Relaxed structures: Ti5Se8

In Ti5Se8, one Se atom in 16 (site 3 of 3) was replaced by S or Br. All runs used one cell of 26 atoms, in which the atoms and the lattice relaxed.

Ti5Se8 (C2/m), relaxed in HSE06 (our DFT code):
{"group": "C2/m", "cell": {"a": 11.98, "b": 7.184, "c": 8.57, "beta": 133.74}, "sites": [["Se", "4i", 0.0394, 0, 0.3355], ["Se", "4i", 0.0425, 0.5, 0.3289], ["Se", "8j", 0.2068, 0.2549, 0.1716], ["Ti", "2a", 0, 0, 0], ["Ti", "4h", 0, 0.2706, 0.5], ["Ti", "4i", 0.2495, 0.5, 0.9857]]}

Ti5Se8 (C2/m), relaxed in optB88-vdW (CP2K):
{"group": "C2/m", "cell": {"a": 12.052, "b": 7.25, "c": 8.646, "beta": 133.68}, "sites": [["Se", "4i", 0.041, 0, 0.3357], ["Se", "4i", 0.0451, 0.5, 0.3308], ["Se", "8j", 0.2061, 0.2553, 0.1714], ["Ti", "2a", 0, 0, 0], ["Ti", "4h", 0, 0.269, 0.5], ["Ti", "4i", 0.2471, 0.5, 0.9852]]}

S substituting for Se (site 3 of 3) in Ti5Se8 (C2/m), 1 in 16, relaxed in r2SCAN (our DFT code):
26
Lattice="-0.0226 7.1994 0.0011 -5.9486 0.0199 6.2388 6.0488 -0.0185 6.1948" pbc="T T T"
Se -1.507 0.01 2.093
Se -1.448 3.605 2.07
Ti 3.018 1.661 3.123
Ti 3.001 5.519 3.103
Se 1.545 3.589 4.137
Se 1.463 7.182 4.163
Se 4.57 5.351 5.14
Se -1.416 1.808 5.171
Se 4.556 1.797 5.164
Se -1.437 5.452 5.151
Ti -2.909 3.628 6.134
Ti -5.942 0.02 6.236
Ti 0.074 3.659 6.246
Ti 3.046 7.128 6.162
Ti -2.998 0.027 6.309
Ti 2.986 3.603 6.304
S 1.586 5.355 7.24
Se -4.487 1.849 7.293
Se 1.491 1.756 7.269
Se -4.504 5.387 7.289
Se -1.398 0.018 8.289
Se -1.476 3.62 8.307
Ti 3.032 5.267 9.233
Ti 3.058 1.92 9.313
Se 1.583 7.184 10.336
Se 1.532 3.596 10.355

S substituting for Se (site 3 of 3) in Ti5Se8 (C2/m), 1 in 16, relaxed in PBEsol (our DFT code):
26
Lattice="-0.0234 7.0388 0 -5.8987 0.0194 6.1203 5.9846 -0.0198 6.0643" pbc="T T T"
Se -1.398 3.523 2.029
Se -1.446 0.012 2.075
Ti 2.965 5.385 3.039
Ti 2.983 1.638 3.051
Se 1.479 3.508 4.031
Se 1.406 7.023 4.08
Se 4.534 1.779 5.049
Se 4.549 5.206 5.025
Se -1.401 5.354 5.04
Se -1.376 1.746 5.062
Ti -2.889 3.544 6.019
Ti 3.01 6.967 6.043
Ti -5.895 0.02 6.116
Ti 0.062 3.582 6.125
Ti -2.976 0.028 6.178
Ti 2.953 3.519 6.17
Se 1.437 1.69 7.124
S 1.542 5.253 7.099
Se -4.482 1.832 7.156
Se -4.498 5.245 7.152
Se -1.358 0.018 8.122
Se -1.427 3.538 8.167
Ti 3.021 1.86 9.121
Ti 2.996 5.159 9.053
Se 1.467 3.512 10.148
Se 1.509 7.018 10.101

S substituting for Se (site 3 of 3) in Ti5Se8 (C2/m), 1 in 16, relaxed in HSE06 (our DFT code):
26
Lattice="-0.0229 7.1589 0.0027 -5.9191 0.0216 6.1936 6.0245 -0.0173 6.1553" pbc="T T T"
Se -1.429 3.585 2.041
Se -1.487 0.011 2.093
Ti 3.004 1.63 3.132
Ti 2.987 5.507 3.11
Se 1.534 3.568 4.101
Se 1.449 7.139 4.16
Se -1.404 1.79 5.127
Se 4.546 1.795 5.131
Se 4.56 5.314 5.107
Se -1.428 5.436 5.108
Ti -2.864 3.612 6.061
Ti 3.061 7.089 6.139
Ti -5.895 0.022 6.194
Ti 0.065 3.642 6.203
Ti -3.013 0.03 6.278
Ti 2.947 3.586 6.262
Se 1.475 1.74 7.225
Se -4.462 1.853 7.248
Se -4.479 5.347 7.243
S 1.568 5.333 7.195
Se -1.391 0.02 8.231
Se -1.491 3.599 8.254
Ti 3.024 5.226 9.142
Ti 3.051 1.928 9.224
Se 1.532 3.578 10.281
Se 1.594 7.145 10.26

S substituting for Se (site 3 of 3) in Ti5Se8 (C2/m), 1 in 16, relaxed in optB88-vdW (CP2K):
26
Lattice="-0.0243 7.2201 0.0006 -5.9562 0.021 6.261 6.0511 -0.0204 6.2117" pbc="T T T"
Se -1.495 0.01 2.11
Se -1.427 3.615 2.077
Ti 3.021 1.658 3.134
Ti 3.001 5.54 3.112
Se 1.528 3.598 4.139
Se 1.436 7.2 4.175
Se -1.406 1.802 5.181
Se 4.569 1.813 5.177
Se 4.581 5.351 5.152
Se -1.429 5.482 5.162
Ti -2.909 3.638 6.143
Ti 3.042 7.144 6.177
Ti -5.949 0.022 6.257
Ti -3.003 0.031 6.34
Ti 2.979 3.614 6.333
Ti 0.07 3.678 6.268
Se 1.472 1.745 7.293
Se -4.504 1.868 7.323
Se -4.523 5.391 7.317
S 1.574 5.379 7.264
Se -1.374 0.016 8.317
Se -1.465 3.631 8.344
Ti 3.052 1.93 9.339
Ti 3.026 5.275 9.254
Se 1.501 3.606 10.385
Se 1.563 7.201 10.356

Br substituting for Se (site 3 of 3) in Ti5Se8 (C2/m), 1 in 16, relaxed in r2SCAN (our DFT code):
26
Lattice="0.0037 7.2592 -0.0204 -5.9527 -0.0207 6.2251 6.1189 -0.0145 6.2451" pbc="T T T"
Se -1.49 3.642 2.034
Se -1.573 7.234 2.032
Ti 3.056 5.599 3.136
Ti -2.912 5.293 3.303
Se 1.592 3.641 4.146
Se 1.529 0.023 4.171
Se -1.405 1.749 5.142
Se 4.729 1.856 5.117
Se -1.357 5.448 5.205
Se 4.592 5.432 5.188
Ti 3.179 0.161 6.084
Ti 0.018 3.536 6.207
Ti 3.109 3.452 6.213
Ti -2.891 3.573 6.16
Ti 6.112 7.232 6.225
Ti -2.985 -0.02 6.336
Se -4.493 1.814 7.291
Se 1.54 1.762 7.288
Se -4.467 5.409 7.292
Br 1.59 5.433 7.285
Se -1.372 -0.022 8.298
Se -1.431 3.614 8.312
Ti -2.897 1.691 9.296
Ti 3.14 1.922 9.314
Se 1.621 3.598 10.417
Se 1.706 7.214 10.376

Br substituting for Se (site 3 of 3) in Ti5Se8 (C2/m), 1 in 16, relaxed in PBEsol (our DFT code):
26
Lattice="-0.0019 7.096 -0.0204 -5.8989 -0.0161 6.1058 6.0478 -0.0192 6.1104" pbc="T T T"
Se -1.435 3.556 1.99
Se -1.529 7.071 2.014
Ti 3.013 5.456 3.054
Ti -2.897 5.175 3.218
Se 1.517 3.557 4.029
Se 1.459 0.016 4.077
Se -1.37 1.696 5.039
Se 4.694 1.826 5.001
Se -1.329 5.35 5.096
Se 4.568 5.278 5.062
Ti 3.132 0.135 5.941
Ti 3.05 3.389 6.08
Ti -2.874 3.503 6.051
Ti 0.038 3.468 6.084
Ti 6.035 7.063 6.094
Ti -2.962 -0.013 6.211
Se 1.488 1.695 7.145
Br 1.562 5.334 7.142
Se -4.487 1.799 7.158
Se -4.47 5.265 7.152
Se -1.327 -0.015 8.129
Se -1.381 3.538 8.166
Ti -2.877 1.662 9.128
Ti 3.095 1.87 9.136
Se 1.628 7.053 10.146
Se 1.544 3.513 10.213

Br substituting for Se (site 3 of 3) in Ti5Se8 (C2/m), 1 in 16, relaxed in HSE06 (our DFT code):
26
Lattice="-0.0051 7.2327 -0.0242 -5.9455 -0.0167 6.1861 6.0915 -0.0253 6.1868" pbc="T T T"
Se -1.51 3.615 2.031
Se -1.582 7.207 2.028
Ti 3.038 5.618 3.116
Ti -2.925 5.246 3.3
Se 1.527 0.038 4.131
Se 1.592 3.623 4.105
Se 4.754 1.846 5.033
Se -1.38 1.72 5.099
Se -1.369 5.438 5.172
Se 4.52 5.415 5.167
Ti 3.167 0.244 6.057
Ti 3.103 3.325 6.139
Ti -2.858 3.527 6.087
Ti -0.03 3.533 6.169
Ti -3.018 0.022 6.295
Se -4.526 1.832 7.239
Se -4.455 5.397 7.241
Br 1.609 5.382 7.203
Se 1.487 1.741 7.25
Se -1.381 -0.027 8.234
Se -1.451 3.614 8.264
Ti -2.905 1.702 9.17
Ti 3.11 1.878 9.274
Se 1.587 3.57 10.327
Se 1.669 7.158 10.264
Ti 0.132 7.177 12.338

Br substituting for Se (site 3 of 3) in Ti5Se8 (C2/m), 1 in 16, relaxed in optB88-vdW (CP2K):
26
Lattice="0.0031 7.2846 -0.0199 -5.9594 -0.0198 6.2462 6.1248 -0.0145 6.2654" pbc="T T T"
Se -1.468 3.658 2.035
Se -1.563 7.263 2.051
Ti 3.058 5.625 3.147
Ti -2.913 5.306 3.314
Se 1.575 3.652 4.146
Se 1.504 0.022 4.184
Se 4.743 1.869 5.126
Se -1.398 1.745 5.156
Se 4.613 5.437 5.198
Se -1.345 5.481 5.222
Ti 3.185 0.154 6.091
Ti 0.023 3.545 6.229
Ti 3.104 3.463 6.231
Ti -2.893 3.587 6.178
Ti 6.119 7.256 6.248
Ti -2.993 -0.018 6.368
Se -4.513 1.834 7.322
Se 1.53 1.753 7.318
Se -4.487 5.415 7.322
Br 1.583 5.466 7.317
Se -1.35 -0.021 8.326
Se -1.419 3.63 8.351
Ti -2.901 1.688 9.332
Ti 3.144 1.946 9.344
Se 1.696 7.243 10.402
Se 1.597 3.615 10.454
